Relaxed crystal structures

Nb2InC (P63/mmc), relaxed in r2SCAN:
{"group": "P6_3/mmc", "cell": {"a": 3.179, "c": 14.453}, "sites": [["Nb", "4f", "1/3", "2/3", 0.5826], ["In", "2c", "1/3", "2/3", 0.25], ["C", "2a", 0, 0, 0]]}

TiVC2 (R-3m), relaxed in r2SCAN:
{"group": "R-3m", "cell": {"a": 2.989, "c": 14.685}, "sites": [["Ti", "3a", 0, 0, 0], ["V", "3b", 0, 0, 0.5], ["C", "6c", 0, 0, 0.2469]]}

Ti2CN (R-3m), relaxed in r2SCAN:
{"group": "R-3m", "cell": {"a": 3.023, "c": 14.855}, "sites": [["C", "3a", 0, 0, 0], ["N", "3b", 0, 0, 0.5], ["Ti", "6c", 0, 0, 0.2508]]}

C3N (P6/mmm), relaxed in r2SCAN:
{"group": "P6/mmm", "cell": {"a": 4.836, "c": 3.567}, "sites": [["N", "2c", "1/3", "2/3", 0], ["C", "6l", 0.1666, 0.3332, 0]]}

Ti2CN (I41/amd), relaxed in r2SCAN:
{"group": "I4_1/amd", "origin": 1, "cell": {"a": 4.271, "c": 8.585}, "sites": [["C", "4a", 0, 0, 0], ["N", "4b", 0, 0, 0.5], ["Ti", "8e", 0, 0, 0.2473]]}

Ti4C3O (Pm-3m), relaxed in r2SCAN:
{"group": "Pm-3m", "cell": {"a": 4.304}, "sites": [["O", "1a", 0, 0, 0], ["C", "3c", 0, 0.5, 0.5], ["Ti", "1b", 0.5, 0.5, 0.5], ["Ti", "3d", 0.5, 0, 0]]}

ScTi3CN3 (Pm-3m), relaxed in r2SCAN:
{"group": "Pm-3m", "cell": {"a": 4.314}, "sites": [["C", "1a", 0, 0, 0], ["N", "3c", 0, 0.5, 0.5], ["Sc", "1b", 0.5, 0.5, 0.5], ["Ti", "3d", 0.5, 0, 0]]}

Ti2CN (P4/mmm), relaxed in r2SCAN:
{"group": "P4/mmm", "cell": {"a": 3.025, "c": 4.275}, "sites": [["C", "1a", 0, 0, 0], ["N", "1d", 0.5, 0.5, 0.5], ["Ti", "1c", 0.5, 0.5, 0], ["Ti", "1b", 0, 0, 0.5]]}

Ti2CN (Fd-3m), relaxed in r2SCAN:
{"group": "Fd-3m", "origin": 2, "cell": {"a": 8.558}, "sites": [["C", "16c", 0, 0, 0], ["N", "16d", 0.5, 0.5, 0.5], ["Ti", "32e", 0.2493, 0.2493, 0.2493]]}
